Relaxed point defects in Li4Ta3NbO12 (R3)

Each is one defect in a periodic cell, named by the atoms that it adds and removes. Nearby atoms may have rearranged, and its site needn't be the most stable one. Unless it was free, the lattice is the bulk crystal's, which may come from another functional.

N in place of one O atom (Li16NNb4O47Ta12, charge +1, atomic moments summing to 1.4 μB), loosely relaxed in r2SCAN:
80
Lattice="-10.2727 0 0 -5.1364 -8.8964 0 -5.1364 -2.9655 9.2128" pbc="T T T"
Li -10.235 -8.858 0.062
O -12.154 -8.88 0.577
O -7.056 -8.85 0.604
O -14.418 -7.289 0.61
O -9.26 -7.249 0.616
O -11.911 -6.158 0.606
O -6.767 -6.107 0.589
O -9.624 -4.396 0.609
O -11.845 -2.812 0.607
O -6.695 -2.833 0.592
O -9.349 -1.672 0.596
O -4.225 -1.69 0.607
O -4.36 -4.472 0.706
Ta -7.704 -1.488 1.539
Ta -2.573 -1.488 1.548
Ta -5.161 -6.02 1.602
Ta -10.272 -5.92 1.554
Li -12.812 -7.413 2.21
Li -7.75 -7.427 2.22
Li -10.27 -2.968 2.196
Li -5.136 -2.96 2.35
O -13.765 -9.081 2.859
O -8.628 -9.104 2.897
O -10.919 -7.354 2.909
O -5.82 -7.361 2.912
O -13.842 -5.811 2.938
O -8.71 -5.778 2.907
O -6.057 -4.655 2.901
O -11.198 -4.648 2.895
O -8.347 -2.913 2.893
O -3.211 -2.912 2.918
O -11.268 -1.324 2.901
O -6.149 -1.32 2.909
Ta -15.397 -8.905 3.833
Ta -10.276 -8.887 3.842
Ta -12.847 -4.464 3.831
Ta -7.711 -4.448 3.84
Li -10.278 -5.928 4.55
Li -7.658 -1.468 4.498
Li -2.594 -1.471 4.522
Li -5.145 -5.91 4.571
O -14.683 -10.251 5.175
O -9.635 -10.317 5.206
O -16.961 -8.741 5.199
O -11.839 -8.719 5.195
O -14.494 -7.587 5.185
O -9.355 -7.618 5.205
O -7.067 -5.87 5.208
O -12.185 -5.842 5.246
O -14.411 -4.278 5.199
O -9.296 -4.268 5.193
O -6.801 -3.163 5.191
O -11.924 -3.148 5.197
Ta -12.86 -7.412 6.135
Ta -7.7 -7.417 6.134
Ta -5.164 -2.951 6.136
Ta -10.262 -2.866 6.06
Li -13.002 -4.457 6.713
Li -10.268 -8.916 6.779
Li -7.735 -4.451 6.844
Li -15.411 -8.862 6.852
O -16.321 -10.596 7.468
O -11.188 -10.574 7.49
O -13.496 -8.823 7.5
O -8.358 -8.84 7.504
O -16.426 -7.267 7.504
O -11.265 -7.278 7.509
O -13.748 -6.126 7.496
O -8.623 -6.134 7.503
N -10.808 -4.432 7.485
O -5.806 -4.381 7.498
O -13.855 -2.832 7.49
O -8.743 -2.819 7.49
Nb -17.988 -10.391 8.432
Nb -12.851 -10.384 8.434
Nb -15.417 -5.92 8.439
Nb -10.183 -6.185 8.62
Li -17.871 -7.459 9.185
Li -12.883 -7.422 9.157
Li -5.149 -2.983 9.15

N in place of one O atom (Li16NNb4O47Ta12, charge +3, atomic moments summing to 1.5 μB), loosely relaxed in r2SCAN:
80
Lattice="-10.2727 0 0 -5.1364 -8.8964 0 -5.1364 -2.9655 9.2128" pbc="T T T"
Li -13.027 -4.791 0.049
Li -7.84 -4.597 0.048
O -12.213 -8.906 0.553
O -7.059 -8.891 0.564
O -14.428 -7.246 0.561
O -9.267 -7.214 0.575
O -11.939 -6.207 0.645
O -6.796 -6.146 0.628
O -4.529 -4.378 0.628
O -9.793 -4.324 0.589
O -6.888 -2.892 0.585
O -9.436 -1.712 0.623
O -4.366 -1.616 0.748
Ta -5.147 -5.965 1.563
Ta -10.286 -5.946 1.554
Ta -7.802 -1.436 1.597
Ta -2.768 -1.268 1.702
Li -12.822 -7.364 2.194
Li -7.691 -7.284 2.181
Li -10.192 -3.014 2.334
Li -5.095 -2.989 2.416
O -3.119 -2.891 2.842
O -11.253 -1.342 2.772
O -13.754 -9.055 2.856
O -8.629 -8.96 2.905
O -5.786 -7.368 2.915
O -10.912 -7.337 2.933
O -13.823 -5.772 2.86
O -8.7 -5.736 2.859
O -6.041 -4.669 2.928
O -11.174 -4.632 2.887
O -8.325 -2.887 2.941
O -6.139 -1.293 2.872
Ta -15.414 -8.94 3.79
Ta -12.813 -4.482 3.826
Ta -7.69 -4.467 3.848
Ta -10.358 -8.88 3.903
Li -5.134 -5.933 4.533
Li -10.243 -5.932 4.571
Li -12.841 -1.605 4.611
Li -7.721 -1.558 4.59
O -9.588 -10.329 5.141
O -17.008 -8.834 5.107
O -14.392 -4.275 5.14
O -14.777 -10.332 5.156
O -11.856 -8.791 5.184
O -14.481 -7.65 5.18
O -12.178 -5.9 5.163
O -9.245 -4.308 5.212
O -11.909 -3.211 5.216
O -6.774 -3.178 5.206
O -9.345 -7.615 5.276
O -7.099 -5.891 5.252
Ta -7.611 -7.54 6.079
Ta -12.838 -7.435 6.095
Ta -10.249 -2.981 6.13
Ta -5.103 -2.957 6.106
Li -12.768 -4.396 6.736
Li -7.608 -4.298 6.696
Li -15.301 -8.948 6.875
Li -10.195 -8.855 6.923
O -16.307 -7.265 7.38
O -11.189 -7.222 7.443
O -13.647 -6.066 7.435
O -13.819 -2.812 7.444
O -16.303 -10.582 7.478
O -11.146 -10.556 7.464
O -13.439 -8.762 7.535
O -10.842 -4.406 7.528
O -5.742 -4.376 7.482
O -8.682 -2.784 7.458
O -8.295 -8.736 7.56
O -8.26 -5.868 8.008
Nb -15.265 -5.938 8.309
Nb -17.955 -10.424 8.426
Nb -12.797 -10.378 8.413
Nb -10.541 -5.925 8.655
N -7.454 -5.704 8.981
Li -15.412 -11.811 9.131
Li -5.164 -2.982 9.143

N in place of one O atom (Li16NNb4O47Ta12, atomic moments summing to 0.7 μB), loosely relaxed in r2SCAN:
80
Lattice="-10.2727 0 0 -5.1364 -8.8964 0 -5.1364 -2.9655 9.2128" pbc="T T T"
O -12.164 -8.874 0.601
O -7.044 -8.845 0.61
O -14.413 -7.276 0.61
O -9.27 -7.256 0.603
O -11.918 -6.138 0.611
O -6.776 -6.112 0.617
O -9.615 -4.4 0.615
O -11.852 -2.813 0.601
O -6.713 -2.842 0.624
O -9.352 -1.677 0.608
O -4.224 -1.669 0.62
O -4.443 -4.41 0.67
Ta -10.272 -5.933 1.549
Ta -2.572 -1.484 1.545
Ta -5.139 -5.952 1.567
Ta -7.706 -1.498 1.553
Li -12.83 -7.415 2.222
Li -7.696 -7.415 2.214
Li -10.274 -2.969 2.211
Li -5.129 -2.974 2.218
O -13.755 -9.096 2.89
O -8.62 -9.098 2.904
O -10.913 -7.361 2.911
O -5.78 -7.355 2.924
O -13.836 -5.787 2.919
O -8.705 -5.779 2.909
O -11.192 -4.652 2.897
O -6.06 -4.654 2.918
O -8.358 -2.914 2.922
O -3.216 -2.911 2.901
O -11.267 -1.321 2.896
O -6.135 -1.334 2.905
Ta -15.399 -8.91 3.849
Ta -10.273 -8.905 3.844
Ta -12.841 -4.445 3.836
Ta -7.707 -4.455 3.852
Li -10.282 -5.945 4.522
Li -5.137 -5.934 4.53
Li -7.706 -1.481 4.534
Li -2.579 -1.469 4.509
O -14.737 -10.279 5.214
O -9.627 -10.327 5.205
O -16.973 -8.741 5.196
O -11.844 -8.735 5.185
O -14.487 -7.599 5.199
O -9.355 -7.623 5.204
O -12.184 -5.858 5.22
O -7.063 -5.875 5.216
O -14.406 -4.285 5.198
O -9.3 -4.301 5.212
O -6.799 -3.169 5.209
O -11.925 -3.125 5.152
Ta -12.84 -7.413 6.14
Ta -7.706 -7.421 6.143
Ta -5.15 -2.965 6.141
Ta -10.293 -2.945 6.116
Li -15.391 -8.901 6.821
Li -10.261 -8.907 6.82
Li -12.895 -4.463 6.787
Li -7.721 -4.454 6.848
O -16.308 -10.601 7.505
O -11.159 -10.568 7.498
O -13.49 -8.818 7.509
O -8.352 -8.848 7.504
O -16.409 -7.279 7.496
O -11.263 -7.301 7.49
O -8.613 -6.15 7.501
O -13.751 -6.134 7.495
N -10.952 -4.392 7.499
O -5.796 -4.386 7.503
O -13.846 -2.833 7.494
O -8.677 -2.79 7.464
Nb -17.985 -10.396 8.446
Nb -12.833 -10.378 8.431
Nb -15.412 -5.939 8.44
Nb -10.263 -6 8.481
Li -15.369 -11.846 9.207
Li -17.97 -7.426 9.182
Li -12.851 -7.429 9.162
Li -5.143 -2.975 9.171

N in place of one O atom (Li16NNb4O47Ta12, charge +2, atomic moments summing to 0.7 μB), loosely relaxed in r2SCAN:
80
Lattice="-10.2727 0 0 -5.1364 -8.8964 0 -5.1364 -2.9655 9.2128" pbc="T T T"
Li -12.741 -4.46 0.03
Li -9.923 -8.885 0.112
O -7.037 -8.856 0.592
O -14.344 -7.306 0.63
O -11.906 -6.306 0.617
O -6.738 -6.125 0.577
O -9.655 -4.405 0.602
O -4.408 -4.44 0.648
O -11.816 -2.809 0.63
O -9.302 -1.647 0.553
O -9.208 -7.228 0.658
O -6.714 -2.996 0.718
O -4.188 -1.732 0.664
Ta -5.121 -6.002 1.578
Ta -10.261 -5.928 1.567
Ta -7.744 -1.725 1.637
Ta -2.528 -1.47 1.575
Li -7.721 -7.405 2.211
Li -10.355 -3.01 2.207
Li -5.095 -2.967 2.286
Li -12.845 -7.323 2.361
O -13.74 -9.089 2.805
O -6.158 -1.253 2.795
O -8.618 -9.075 2.884
O -5.785 -7.376 2.881
O -10.939 -7.35 2.915
O -13.867 -5.761 2.937
O -8.738 -5.768 2.946
O -11.221 -4.656 2.88
O -6.09 -4.681 2.904
O -8.418 -2.951 2.898
O -11.252 -1.342 2.923
O -3.197 -2.886 2.952
Ta -15.365 -8.899 3.812
Ta -10.259 -8.872 3.83
Ta -7.692 -4.505 3.912
Ta -12.838 -4.428 3.862
Li -15.37 -5.925 4.544
Li -2.565 -1.475 4.54
Li -12.809 -10.337 4.603
Li -10.289 -5.909 4.556
O -14.731 -10.317 5.175
O -9.649 -10.322 5.158
O -16.964 -8.695 5.17
O -11.826 -8.72 5.195
O -14.478 -7.627 5.169
O -9.349 -7.601 5.177
O -7.025 -5.854 5.21
O -12.188 -5.85 5.228
O -14.423 -4.283 5.205
O -6.821 -3.129 5.167
O -9.298 -4.277 5.291
O -11.923 -3.196 5.259
Ta -12.84 -7.395 6.132
Ta -7.703 -7.401 6.117
Ta -5.163 -2.945 6.12
Ta -10.276 -2.869 6.162
Li -13.004 -4.432 6.745
Li -10.324 -8.868 6.757
Li -15.399 -8.799 6.818
Li -7.761 -4.404 6.9
O -16.362 -10.431 7.384
O -11.197 -10.552 7.458
O -13.49 -8.817 7.499
O -8.431 -8.8 7.466
O -16.475 -7.26 7.521
O -11.282 -7.214 7.487
O -13.782 -6.129 7.471
O -8.668 -6.081 7.461
O -5.824 -4.369 7.483
O -13.892 -2.78 7.465
O -8.795 -2.817 7.581
N -11.217 -4.165 8.062
Nb -18.01 -10.303 8.342
Nb -12.817 -10.35 8.438
Nb -15.431 -5.905 8.423
Nb -10.208 -6.072 8.577
O -11.848 -3.501 9.042
Li -12.883 -7.46 9.144
Li -15.383 -2.972 9.156

N in place of one O atom (Li44NNb11O131Ta33, charge -1), loosely relaxed in r2SCAN:
220
Lattice="10.2727 -8.8964 0 -10.2727 -2.9655 9.2128 -2.5682 -10.3792 -9.2128" pbc="T T T"
O 3.223 -14.778 -8.594
O 0.991 -13.189 -8.595
Ta 2.575 -16.315 -7.661
Ta 0.005 -11.86 -7.658
Li 5.147 -17.813 -7.022
Li 2.566 -13.342 -6.999
O 4.221 -19.486 -6.286
O 1.918 -17.74 -6.294
O 4.142 -16.156 -6.301
O 1.656 -15.028 -6.295
O 6.795 -15.025 -6.294
O -0.648 -13.293 -6.298
O 4.49 -13.296 -6.302
O -3.56 -11.72 -6.282
O 1.567 -11.7 -6.296
O -0.914 -10.579 -6.296
O -3.209 -8.844 -6.29
Ta 2.572 -19.275 -5.36
Ta 0.004 -14.825 -5.362
Ta 5.141 -14.827 -5.363
Ta -2.567 -10.384 -5.361
Ta 2.577 -10.368 -5.357
Li 2.568 -16.31 -4.688
Li -5.142 -11.872 -4.692
Li 0.005 -11.861 -4.685
Li 5.137 -11.865 -4.69
Li -2.565 -7.416 -4.686
O 1.004 -19.118 -3.999
O 3.485 -17.991 -4.001
O 0.652 -16.257 -4.003
O 5.788 -16.26 -4.004
O -1.563 -14.669 -4.001
O 3.574 -14.674 -4.003
O -4.217 -13.534 -3.996
O 0.919 -13.547 -3.999
O 6.054 -13.547 -4.002
O -7.058 -11.805 -3.994
O -1.908 -11.804 -3.994
O 3.22 -11.816 -4.01
O -4.135 -10.226 -4
O 1.002 -10.223 -4.001
O -1.652 -9.097 -3.996
O 3.483 -9.109 -4.001
O 0.653 -7.361 -4.003
O -1.565 -5.775 -4.001
Ta -0.001 -17.789 -3.064
Ta -7.708 -13.344 -3.064
Ta -2.569 -13.341 -3.066
Ta 2.575 -13.342 -3.063
Ta 7.708 -13.339 -3.063
Ta -5.134 -8.896 -3.065
Ta 0.001 -8.893 -3.065
Ta 5.161 -8.894 -3.058
Li -5.119 -14.831 -2.404
Li 0.003 -14.824 -2.388
Li 5.137 -14.824 -2.386
Li -7.704 -10.379 -2.386
Li -2.564 -10.376 -2.387
Li 2.57 -10.372 -2.392
Li 7.701 -10.37 -2.375
Li 0.002 -5.928 -2.386
O -0.661 -19.214 -1.71
O 1.569 -17.651 -1.708
O -3.537 -17.619 -1.748
O -6.042 -16.463 -1.717
O -0.887 -16.501 -1.703
O 4.235 -16.506 -1.707
O -8.375 -14.76 -1.703
O -3.217 -14.751 -1.698
O 1.907 -14.768 -1.71
O -6.135 -13.204 -1.71
O -0.995 -13.198 -1.707
O 4.132 -13.204 -1.706
O -8.604 -12.052 -1.699
O -3.467 -12.051 -1.703
O 1.67 -12.055 -1.709
O 6.802 -12.061 -1.709
O -5.796 -10.32 -1.708
O -0.658 -10.317 -1.705
O 4.464 -10.33 -1.714
O -3.571 -8.753 -1.708
O 1.56 -8.754 -1.704
O 6.673 -8.778 -1.717
O -0.904 -7.608 -1.707
O 4.218 -7.611 -1.724
O -3.23 -5.872 -1.71
O 1.908 -5.871 -1.71
O -1.004 -4.31 -1.708
Nb -7.69 -16.305 -0.775
Nb -2.567 -16.312 -0.775
Nb 2.569 -16.307 -0.765
Nb -10.275 -11.861 -0.767
Nb -5.135 -11.862 -0.767
Nb 0.004 -11.858 -0.765
Nb 5.138 -11.85 -0.759
Nb -2.569 -7.408 -0.763
Nb 2.57 -7.41 -0.766
Nb -0.006 -2.96 -0.76
Li -5.143 -17.817 -0.056
Li 5.162 -8.904 -0.051
Li -0.001 -17.79 -0.043
Li -7.708 -13.344 -0.043
Li -2.566 -13.345 -0.045
Li 2.571 -13.344 -0.045
Li -5.136 -8.896 -0.044
Li 0.002 -8.894 -0.043
Li -2.569 -4.449 -0.038
Li 2.575 -4.444 -0.044
O -1.571 -20.606 0.619
O -4.212 -19.47 0.634
O -1.905 -17.744 0.616
O -4.146 -16.161 0.608
O 0.993 -16.159 0.618
O -6.789 -15.012 0.619
O -1.647 -15.009 0.621
O 3.481 -15.015 0.611
O -9.611 -13.296 0.618
O -4.475 -13.302 0.613
O 0.666 -13.298 0.615
O -6.714 -11.712 0.614
O -1.575 -11.713 0.613
O 3.559 -11.716 0.617
O -9.357 -10.564 0.617
O -4.219 -10.57 0.614
O 0.921 -10.565 0.615
O 6.049 -10.583 0.62
O -7.044 -8.853 0.61
O -1.908 -8.854 0.61
O 3.238 -8.855 0.608
O -4.146 -7.263 0.613
O 0.994 -7.265 0.617
O 6.122 -7.282 0.637
O -1.649 -6.121 0.614
O 3.486 -6.121 0.616
O -4.477 -4.411 0.609
O 0.672 -4.408 0.613
O -1.568 -2.836 0.619
O 0.919 -1.668 0.614
O 8.389 -8.884 0.654
Ta -2.57 -19.274 1.554
Ta -5.134 -14.829 1.551
Ta -0.001 -14.822 1.555
Ta -7.705 -10.376 1.554
Ta -2.566 -10.377 1.553
Ta 2.574 -10.373 1.555
Ta -5.139 -5.924 1.557
Ta 0.004 -5.924 1.556
Ta -2.556 -1.479 1.552
Li -2.562 -16.31 2.21
Li -10.273 -11.86 2.216
Li -5.137 -11.86 2.216
Li 0.004 -11.86 2.214
Li 5.155 -11.865 2.228
Li -7.71 -7.408 2.211
Li -2.567 -7.412 2.218
Li 2.574 -7.41 2.215
Li 0.001 -2.97 2.218
O -0.647 -16.257 2.913
O -3.566 -14.674 2.906
O 1.564 -14.669 2.917
O -6.05 -13.548 2.909
O -0.914 -13.543 2.913
O -8.355 -11.809 2.912
O -3.216 -11.813 2.906
O 1.919 -11.807 2.908
O -11.269 -10.222 2.918
O -6.144 -10.223 2.906
O -0.996 -10.223 2.899
O 4.138 -10.224 2.914
O -8.62 -9.094 2.912
O -3.488 -9.1 2.902
O 1.662 -9.094 2.905
O -5.802 -7.368 2.893
O -0.644 -7.365 2.899
O -3.576 -5.779 2.905
O 1.572 -5.774 2.912
O -6.06 -4.653 2.914
O -0.906 -4.656 2.912
O -3.208 -2.928 2.933
Ta -2.568 -13.342 3.85
Ta -5.14 -8.887 3.844
Ta 0.001 -8.894 3.844
Ta 2.554 -13.334 3.859
Ta -10.272 -8.892 3.852
Ta -2.558 -4.473 3.868
Li 0.004 -14.815 4.536
Li -7.698 -10.383 4.533
Li -2.574 -10.374 4.533
Li 2.569 -10.373 4.524
Li -5.143 -5.921 4.516
Li -0.02 -5.93 4.542
O -1.917 -14.777 5.206
O -4.135 -13.198 5.197
O 1.007 -13.176 5.214
O -1.655 -12.065 5.202
O -4.499 -10.335 5.182
O 0.657 -10.325 5.192
O -6.706 -8.736 5.205
O -1.558 -8.727 5.172
O -9.36 -7.612 5.213
O -4.234 -7.597 5.164
O 0.925 -7.613 5.199
O -7.056 -5.876 5.209
O -1.929 -5.851 5.218
O -4.149 -4.284 5.204
O -6.79 -3.159 5.209
Ta -0.018 -11.828 6.163
Ta -2.602 -7.458 6.157
Ta -7.706 -7.405 6.15
Li -5.161 -8.894 6.815
Li -0.015 -8.904 6.829
Li -7.711 -4.448 6.826
O -0.658 -13.301 7.492
O -0.877 -10.591 7.497
N -3.224 -8.815 7.494
O -6.143 -7.263 7.502
O -8.608 -6.13 7.507
O -8.696 -2.826 7.502
Nb -2.612 -10.298 8.401
Li -0.025 -11.849 9.166

W in place of one Ta atom (Li16Nb4O48Ta11W, charge -1, atomic moments summing to 1.9 μB), loosely relaxed in r2SCAN:
80
Lattice="-10.2727 0 0 -5.1364 -8.8964 0 -5.1364 -2.9655 9.2128" pbc="T T T"
O -12.21 -8.873 0.578
O -7.023 -8.857 0.618
O -14.427 -7.262 0.604
O -9.285 -7.277 0.609
O -11.924 -6.108 0.607
O -6.782 -6.117 0.607
O -9.606 -4.432 0.608
O -4.469 -4.4 0.615
O -11.857 -2.806 0.592
O -6.712 -2.825 0.609
O -9.363 -1.672 0.621
O -4.224 -1.668 0.615
Ta -10.271 -5.945 1.586
Ta -5.135 -5.929 1.555
Ta -7.696 -1.498 1.571
Ta -2.577 -1.474 1.559
Li -12.822 -7.415 2.24
Li -7.703 -7.406 2.234
Li -10.264 -2.97 2.225
Li -5.127 -2.95 2.245
O -13.767 -9.086 2.899
O -8.605 -9.087 2.894
O -10.925 -7.371 2.901
O -5.786 -7.361 2.912
O -13.843 -5.78 2.909
O -8.697 -5.768 2.908
O -11.196 -4.647 2.905
O -6.048 -4.649 2.908
O -8.363 -2.915 2.911
O -3.196 -2.911 2.898
O -11.262 -1.33 2.902
O -6.152 -1.308 2.884
Ta -15.411 -8.897 3.849
Ta -10.244 -8.919 3.893
Ta -12.859 -4.451 3.869
Ta -7.684 -4.442 3.879
Li -10.267 -5.937 4.534
Li -5.153 -5.921 4.547
Li -7.674 -1.47 4.543
Li -2.588 -1.501 4.53
O -9.653 -10.333 5.129
O -14.75 -10.322 5.204
O -16.98 -8.753 5.194
O -11.846 -8.719 5.198
O -14.503 -7.606 5.203
O -9.358 -7.607 5.198
O -12.189 -5.867 5.209
O -7.073 -5.891 5.203
O -14.4 -4.254 5.177
O -9.278 -4.288 5.198
O -11.914 -3.161 5.202
O -6.784 -3.173 5.197
Ta -10.269 -2.96 6.149
Ta -12.862 -7.406 6.16
Ta -7.695 -7.44 6.174
W -5.155 -2.976 6.223
Li -15.399 -8.884 6.846
Li -10.273 -8.911 6.812
Li -7.675 -4.456 6.812
Li -12.856 -4.435 6.826
O -5.744 -4.444 7.444
O -13.847 -2.734 7.406
O -16.294 -10.573 7.504
O -11.193 -10.611 7.472
O -13.498 -8.818 7.494
O -8.393 -8.815 7.498
O -16.43 -7.291 7.489
O -11.259 -7.275 7.495
O -13.714 -6.126 7.504
O -8.613 -6.108 7.497
O -10.937 -4.382 7.506
O -8.698 -2.833 7.489
Nb -10.273 -5.933 8.44
Nb -17.955 -10.371 8.465
Nb -12.847 -10.389 8.457
Nb -15.402 -5.937 8.473
Li -12.849 -7.417 9.155
Li -7.696 -7.41 9.163
Li -10.281 -2.972 9.175
Li -5.131 -2.971 9.192

W in place of one Ta atom (Li16Nb4O48Ta11W, charge -2, atomic moments summing to 2.8 μB), loosely relaxed in r2SCAN:
80
Lattice="-10.2727 0 0 -5.1364 -8.8964 0 -5.1364 -2.9655 9.2128" pbc="T T T"
O -12.202 -8.874 0.585
O -7.024 -8.857 0.624
O -14.444 -7.27 0.615
O -9.309 -7.285 0.621
O -11.917 -6.098 0.616
O -6.78 -6.11 0.606
O -9.6 -4.432 0.609
O -4.465 -4.4 0.611
O -11.864 -2.802 0.589
O -6.711 -2.825 0.608
O -9.361 -1.662 0.621
O -4.226 -1.668 0.616
Ta -10.269 -5.933 1.604
Ta -5.132 -5.925 1.56
Ta -7.698 -1.501 1.576
Ta -2.577 -1.473 1.563
Li -12.819 -7.406 2.232
Li -7.716 -7.399 2.233
Li -10.272 -2.983 2.237
Li -5.13 -2.958 2.257
O -13.764 -9.081 2.899
O -8.607 -9.088 2.898
O -10.934 -7.379 2.906
O -5.792 -7.367 2.91
O -13.834 -5.793 2.894
O -8.698 -5.778 2.912
O -6.051 -4.655 2.896
O -11.191 -4.647 2.915
O -8.373 -2.914 2.896
O -3.197 -2.908 2.898
O -11.257 -1.33 2.899
O -6.15 -1.311 2.887
Ta -15.409 -8.898 3.848
Ta -10.247 -8.913 3.9
Ta -12.876 -4.451 3.891
Ta -7.681 -4.421 3.897
Li -10.262 -5.924 4.517
Li -5.152 -5.905 4.547
Li -2.587 -1.513 4.539
Li -7.665 -1.483 4.556
O -9.648 -10.331 5.135
O -14.739 -10.318 5.196
O -16.979 -8.757 5.19
O -11.849 -8.725 5.204
O -14.503 -7.602 5.197
O -9.361 -7.604 5.197
O -12.168 -5.886 5.202
O -7.074 -5.9 5.198
O -14.374 -4.303 5.153
O -9.279 -4.296 5.198
O -11.897 -3.164 5.194
O -6.798 -3.19 5.153
Ta -12.864 -7.399 6.165
Ta -7.697 -7.445 6.177
Ta -10.254 -2.946 6.165
W -5.133 -2.963 6.25
Li -10.278 -8.923 6.818
Li -12.865 -4.426 6.806
Li -7.66 -4.435 6.795
Li -15.401 -8.883 6.857
O -11.26 -10.613 7.434
O -5.718 -4.438 7.428
O -13.841 -2.731 7.427
O -16.28 -10.573 7.478
O -13.512 -8.799 7.5
O -8.397 -8.81 7.495
O -16.433 -7.288 7.482
O -11.251 -7.283 7.497
O -13.7 -6.118 7.499
O -8.611 -6.099 7.494
O -10.948 -4.393 7.504
O -8.713 -2.855 7.493
Nb -10.272 -5.932 8.436
Nb -17.955 -10.376 8.476
Nb -12.852 -10.373 8.468
Nb -15.398 -5.933 8.482
Li -12.854 -7.413 9.155
Li -7.691 -7.418 9.167
Li -10.277 -2.963 9.171
Li -5.135 -2.962 9.182

W in place of one Ta atom (Li16Nb4O48Ta11W, atomic moments summing to 0.9 μB), loosely relaxed in r2SCAN:
80
Lattice="-10.2727 0 0 -5.1364 -8.8964 0 -5.1364 -2.9655 9.2128" pbc="T T T"
O -12.2 -8.871 0.602
O -7.064 -8.833 0.615
O -14.429 -7.26 0.604
O -9.328 -7.219 0.632
O -11.909 -6.13 0.6
O -6.8 -6.127 0.62
O -9.701 -4.445 0.577
O -4.474 -4.404 0.613
O -11.857 -2.796 0.603
O -6.718 -2.831 0.61
O -9.361 -1.684 0.616
O -4.23 -1.672 0.617
W -10.272 -5.976 1.588
Ta -5.142 -5.928 1.555
Ta -7.693 -1.497 1.569
Ta -2.581 -1.479 1.554
Li -12.841 -7.432 2.212
Li -7.691 -7.405 2.243
Li -10.279 -2.969 2.218
Li -5.134 -2.964 2.214
O -13.762 -9.098 2.907
O -8.627 -9.092 2.902
O -10.92 -7.367 2.905
O -5.78 -7.361 2.918
O -13.834 -5.784 2.895
O -8.712 -5.729 2.864
O -11.193 -4.691 2.874
O -6.05 -4.651 2.907
O -8.369 -2.912 2.907
O -3.202 -2.921 2.909
O -11.274 -1.326 2.902
O -6.144 -1.326 2.899
Ta -15.409 -8.903 3.848
Ta -12.84 -4.468 3.841
Ta -10.265 -8.899 3.867
Ta -7.697 -4.441 3.862
Li -10.26 -5.938 4.547
Li -5.157 -5.948 4.527
Li -7.702 -1.482 4.524
Li -2.568 -1.489 4.528
O -14.756 -10.324 5.211
O -9.633 -10.336 5.188
O -16.975 -8.751 5.198
O -11.846 -8.739 5.199
O -14.495 -7.616 5.209
O -9.365 -7.621 5.201
O -12.186 -5.882 5.203
O -7.083 -5.887 5.178
O -14.401 -4.309 5.182
O -9.269 -4.286 5.208
O -11.915 -3.178 5.191
O -6.78 -3.165 5.189
Ta -12.847 -7.414 6.144
Ta -10.278 -2.961 6.146
Ta -7.696 -7.43 6.158
Ta -5.113 -2.995 6.152
Li -15.411 -8.888 6.845
Li -10.252 -8.881 6.808
Li -7.702 -4.453 6.825
Li -12.827 -4.444 6.842
O -16.303 -10.583 7.508
O -11.176 -10.557 7.479
O -13.5 -8.832 7.518
O -8.375 -8.82 7.495
O -11.273 -7.28 7.495
O -16.422 -7.246 7.461
O -13.731 -6.131 7.504
O -8.618 -6.12 7.494
O -10.928 -4.387 7.506
O -5.803 -4.378 7.49
O -13.846 -2.809 7.473
O -8.708 -2.816 7.516
Nb -12.803 -10.384 8.426
Nb -10.275 -5.941 8.439
Nb -17.963 -10.359 8.474
Nb -15.387 -5.931 8.468
Li -7.692 -7.397 9.146
Li -10.299 -2.985 9.148
Li -12.855 -7.427 9.171
Li -15.396 -2.976 9.188

W in place of one Ta atom (Li16Nb4O48Ta11W, charge +1), loosely relaxed in r2SCAN:
80
Lattice="-10.2727 0 0 -5.1364 -8.8964 0 -5.1364 -2.9655 9.2128" pbc="T T T"
O -12.194 -8.837 0.623
O -7.069 -8.835 0.61
O -14.401 -7.254 0.598
O -9.342 -7.207 0.64
O -6.795 -6.138 0.617
O -4.478 -4.402 0.615
O -11.835 -2.812 0.612
O -6.715 -2.815 0.607
O -9.36 -1.698 0.605
O -4.221 -1.676 0.612
O -11.85 -6.101 0.651
O -9.632 -4.48 0.655
W -10.278 -5.934 1.554
Ta -5.139 -5.928 1.554
Ta -7.705 -1.49 1.555
Ta -2.578 -1.487 1.555
Li -12.846 -7.436 2.233
Li -7.681 -7.415 2.232
Li -10.288 -2.953 2.23
Li -5.137 -2.968 2.202
O -13.763 -9.108 2.908
O -8.626 -9.09 2.893
O -5.775 -7.36 2.914
O -10.89 -7.338 2.889
O -13.834 -5.781 2.893
O -8.738 -5.766 2.88
O -11.187 -4.683 2.881
O -6.068 -4.658 2.9
O -8.356 -2.92 2.899
O -3.204 -2.921 2.906
O -11.281 -1.323 2.909
O -6.137 -1.315 2.9
Ta -15.411 -8.901 3.849
Ta -10.266 -8.891 3.843
Ta -12.838 -4.464 3.842
Ta -7.719 -4.452 3.843
Li -5.149 -5.952 4.514
Li -7.72 -1.467 4.514
Li -2.547 -1.485 4.515
Li -10.279 -5.935 4.561
O -14.762 -10.323 5.215
O -9.611 -10.329 5.184
O -16.974 -8.742 5.206
O -11.836 -8.731 5.188
O -14.496 -7.62 5.211
O -9.355 -7.626 5.215
O -12.202 -5.878 5.215
O -7.067 -5.878 5.198
O -14.419 -4.302 5.176
O -9.268 -4.286 5.207
O -11.921 -3.18 5.195
O -6.794 -3.156 5.182
Ta -12.85 -7.423 6.149
Ta -7.7 -7.419 6.15
Ta -10.279 -2.96 6.149
Ta -5.139 -2.967 6.085
Li -15.408 -8.899 6.836
Li -10.253 -8.87 6.823
Li -12.822 -4.477 6.82
Li -7.737 -4.45 6.818
O -16.317 -10.581 7.516
O -11.157 -10.569 7.473
O -13.497 -8.838 7.522
O -8.343 -8.84 7.528
O -16.411 -7.273 7.516
O -11.278 -7.275 7.5
O -13.758 -6.139 7.519
O -8.609 -6.131 7.501
O -10.929 -4.386 7.507
O -5.814 -4.374 7.477
O -13.849 -2.849 7.473
O -8.711 -2.811 7.518
Nb -18.008 -10.434 8.422
Nb -12.786 -10.386 8.42
Nb -15.438 -5.887 8.419
Nb -10.275 -5.936 8.44
Li -12.825 -7.421 9.162
Li -7.714 -7.394 9.156
Li -10.293 -2.983 9.157
Li -5.141 -2.967 9.21
